Relaxed structures: Imma BaPbO3(110) on I41/amd YVO4(110)

2 cells of BaPbO3(110) on 2 of YVO4(110), with [001] along [001]; the film is strained by +2.8% and −3.6% in the plane and +0.5% along its normal. The learned potential PET-MAD placed the film on the substrate, for up to three pairs of terminations. DFT then relaxed up to 6 Å on each side of the interface, with the rest of the substrate held and the rest of the film rigid, and the same atoms of each slab alone.

The interface (18 Ba, 118 O, 18 Pb, 16 V and 16 Y atoms), relaxed in r2SCAN+rVV10:
186
Lattice="3.3322 5.3275 0 -8.5175 5.3275 0 0 0 56" pbc="T T F"
O -1.31 1.211 6.615
O -1.274 4.115 6.606
O -3.902 6.539 6.615
O -3.866 9.442 6.606
V -1.297 2.665 7.477
V -3.89 7.992 7.477
Y -5.558 5.328 7.707
Y 0.367 5.328 7.707
O -2.73 2.297 8.428
O 0.129 3.033 8.438
O -5.323 7.624 8.428
O -2.464 8.361 8.438
O -3.978 4.912 9.204
O 1.947 4.912 9.204
O -7.138 5.749 9.198
O -1.214 5.749 9.198
V 0 0.001 10.115
Y -4.259 2.664 10.062
Y 1.666 2.664 10.062
V -2.593 5.328 10.115
O -0.196 1.411 11.036
O -2.392 3.914 11.03
O -2.789 6.738 11.036
O -4.984 9.241 11.03
O -5.355 3.912 11.685
O 0.569 3.912 11.685
O -5.753 6.742 11.683
O 0.172 6.742 11.683
Y -1.296 2.664 12.615
V -5.555 5.327 12.615
V 0.37 5.327 12.615
Y -3.889 7.991 12.615
O -6.923 4.892 13.544
O -0.998 4.892 13.544
O -4.187 5.763 13.544
O 1.738 5.763 13.544
O 0.298 2.228 14.198
O -2.891 3.099 14.198
O -2.294 7.556 14.198
O -5.484 8.427 14.198
Y 0 0 15.127
V -4.259 2.664 15.127
V 1.666 2.664 15.127
Y -2.593 5.327 15.127
O -4.466 4.084 16.056
O 1.459 4.084 16.056
O -6.644 6.571 16.056
O -0.719 6.571 16.056
O -1.089 1.244 16.71
O -1.503 4.084 16.71
O -3.682 6.571 16.71
O -4.096 9.412 16.71
V -1.296 2.664 17.639
Y -5.555 5.327 17.639
Y 0.37 5.327 17.639
V -3.889 7.991 17.639
O -2.664 2.228 18.567
O 0.071 3.099 18.567
O -5.257 7.556 18.567
O -2.521 8.427 18.567
O -3.96 4.892 19.221
O 1.964 4.892 19.221
O -7.15 5.763 19.221
O -1.225 5.763 19.221
V 0 0 20.15
Y -4.259 2.664 20.15
Y 1.666 2.664 20.15
V -2.593 5.327 20.15
O -0.23 1.445 21.03
O -2.798 6.754 21.044
O -2.398 3.919 21.1
O -4.989 9.255 21.105
O -5.406 3.903 21.708
O 0.568 3.957 21.748
O -5.804 6.759 21.759
O 0.081 6.75 21.803
Y -3.835 7.962 22.633
Y -1.285 2.667 22.671
V -5.585 5.318 22.656
V 0.384 5.347 22.715
O -4.13 5.686 23.451
O 1.831 5.844 23.469
O -0.935 4.835 23.722
O -6.862 4.883 23.694
O 0.499 2.043 24.039
O -2.314 7.375 24.309
O -2.892 3.01 24.381
O -5.175 8.181 24.361
V -6.729 7.989 24.969
Y -2.691 5.202 25.104
V -1.039 8.035 25.25
Y -0.062 0.151 25.311
O 1.366 4.254 25.273
O -4.724 4.226 25.78
O -6.774 7.072 26.443
O -0.864 6.895 26.575
O -1.071 1.472 26.957
O -2.301 4.398 27.127
O -5.054 9.524 27.14
Ba 0.257 4.251 27.402
Pb -2.578 2.474 28.043
Pb -5.165 7.773 28.138
O -4.992 5.934 29.006
Ba 0.237 0.594 29.272
O 0.718 5.912 29.322
O 1.702 2.908 29.392
Ba -2.289 5.977 29.435
O -4.103 2.886 29.473
O -1.177 3.355 29.608
O -3.787 8.617 29.63
Pb -5.398 4.18 30.528
Pb 0.532 4.163 30.69
O -3.676 5.038 31.568
O 2.311 4.977 31.608
Ba -2.565 2.396 31.796
O -6.586 5.461 31.756
Ba -5.125 7.723 31.85
O -0.65 5.432 31.901
O 0.259 2.564 32.113
O -2.315 7.887 32.05
Pb 0.278 0.625 33.072
Pb -2.315 5.952 33.072
O -2.26 4.02 34.092
O -4.853 9.348 34.092
O -1.392 1.117 34.3
Ba -5.405 4.162 34.308
Ba 0.519 4.162 34.308
O -3.985 6.445 34.3
O -6.915 6.923 34.529
O -0.991 6.923 34.529
Pb -2.556 2.395 35.544
Pb -5.149 7.723 35.544
O -0.793 3.197 36.558
O -3.386 8.525 36.558
Ba 0.293 0.628 36.78
O -3.729 3.683 36.773
O 2.196 3.683 36.773
Ba -2.299 5.956 36.78
O -5.44 6.105 36.999
O 0.485 6.105 36.999
Pb -5.393 4.171 38.013
Pb 0.532 4.171 38.013
O 0.587 2.24 39.033
O -2.006 7.567 39.033
Ba -2.558 2.381 39.249
O -7.063 4.664 39.241
O -1.138 4.664 39.241
Ba -5.151 7.709 39.249
O -4.068 5.142 39.47
O 1.857 5.142 39.47
Pb 0.291 0.615 40.484
Pb -2.302 5.942 40.484
O -6.463 6.744 41.499
O -0.539 6.744 41.499
O -0.882 1.902 41.715
Ba -5.377 4.175 41.721
Ba 0.548 4.175 41.721
O -3.475 7.229 41.715
O -2.593 4.324 41.94
O -5.186 9.652 41.94
Pb -2.546 2.39 42.954
Pb -5.138 7.718 42.954
O -5.105 5.729 43.855
Ba 0.277 0.58 44.108
O 1.642 2.889 44.139
O 0.765 5.8 44.073
Ba -2.266 5.968 44.143
O -4.206 2.943 44.151
O -1.209 3.338 44.46
O -3.833 8.637 44.468
Pb -5.365 4.3 45.424
Pb 0.543 4.079 45.505
O -3.61 5.265 46.321
O 2.338 4.863 46.425
O -6.563 5.822 46.406
Ba -2.734 2.267 46.456
O -0.691 5.386 46.719
Ba -4.791 7.759 46.843
O -2.133 8.167 46.908
O -0.062 2.545 47.099
Pb 0.323 0.641 47.725
Pb -2.329 5.256 48.027
O -2.865 3.43 48.795
O -4.386 9.857 49.018
O -3.187 6.672 49.198
Ba -5.37 3.582 49.353

The strained slab of Imma BaPbO3(110) alone (18 Ba, 54 O and 18 Pb atoms), relaxed in r2SCAN+rVV10:
90
Lattice="3.3322 5.3275 0 -8.5175 5.3275 0 0 0 35.84" pbc="T T F"
Ba 0.518 4.721 6.596
O -1.576 1.596 6.789
O -5.626 9.122 6.945
O -1.987 4.831 7.16
Pb -2.486 3.003 7.933
Pb -5.174 7.67 8.221
O -4.817 5.754 8.811
Ba -0.041 0.542 9.102
O 0.619 5.502 9.052
O -4.135 2.93 9.235
Ba -2.126 6.043 9.464
O -3.835 8.739 9.519
O -1.212 3.037 9.63
O -6.788 7.829 9.556
Pb -5.387 4.225 10.432
Pb 0.522 4.019 10.517
O -3.646 4.982 11.482
O 2.307 5 11.489
Ba -2.581 2.34 11.789
O -6.494 5.406 11.805
O -0.655 5.359 11.781
Ba -5.123 7.724 11.829
O -2.27 7.841 11.874
O 0.258 2.573 12.085
Pb 0.292 0.597 12.978
Pb -2.3 5.924 12.978
O -2.245 3.992 13.998
O -4.838 9.32 13.998
O -1.378 1.089 14.206
Ba -5.391 4.134 14.215
Ba 0.534 4.134 14.215
O -3.97 6.417 14.206
O -6.901 6.895 14.435
O -0.976 6.895 14.435
Pb -2.542 2.367 15.45
Pb -5.134 7.695 15.45
O -0.778 3.169 16.464
O -3.371 8.497 16.464
Ba 0.308 0.6 16.686
O -3.714 3.655 16.68
O 2.211 3.655 16.68
Ba -2.285 5.928 16.686
O -5.425 6.077 16.905
O 0.499 6.077 16.905
Pb -5.378 4.143 17.919
Pb 0.547 4.143 17.919
O 0.602 2.212 18.939
O -1.991 7.539 18.939
O -7.048 4.636 19.147
O -1.123 4.636 19.147
Ba -2.544 2.354 19.156
Ba -5.136 7.681 19.156
O -4.053 5.114 19.376
O 1.871 5.114 19.376
Pb 0.305 0.587 20.391
Pb -2.287 5.914 20.391
O -6.449 6.716 21.405
O -0.524 6.716 21.405
O -0.867 1.874 21.621
Ba -5.362 4.147 21.627
Ba 0.562 4.147 21.627
O -3.46 7.201 21.621
O -2.578 4.296 21.846
O -5.171 9.624 21.846
Pb -2.531 2.363 22.86
Pb -5.123 7.69 22.86
O -5.09 5.701 23.761
Ba 0.291 0.552 24.015
O 1.657 2.862 24.045
O 0.78 5.772 23.979
Ba -2.252 5.94 24.049
O -4.191 2.915 24.057
O -1.194 3.31 24.366
O -3.818 8.609 24.373
Pb -5.351 4.272 25.33
Pb 0.558 4.051 25.412
O -3.595 5.237 26.227
O 2.353 4.835 26.331
O -6.548 5.794 26.312
Ba -2.719 2.239 26.362
O -0.676 5.358 26.625
Ba -4.776 7.731 26.75
O -2.118 8.139 26.814
O -0.047 2.517 27.006
Pb 0.338 0.613 27.631
Pb -2.314 5.228 27.933
O -2.85 3.402 28.701
O -4.372 9.829 28.925
O -3.172 6.644 29.105
Ba -5.356 3.554 29.259
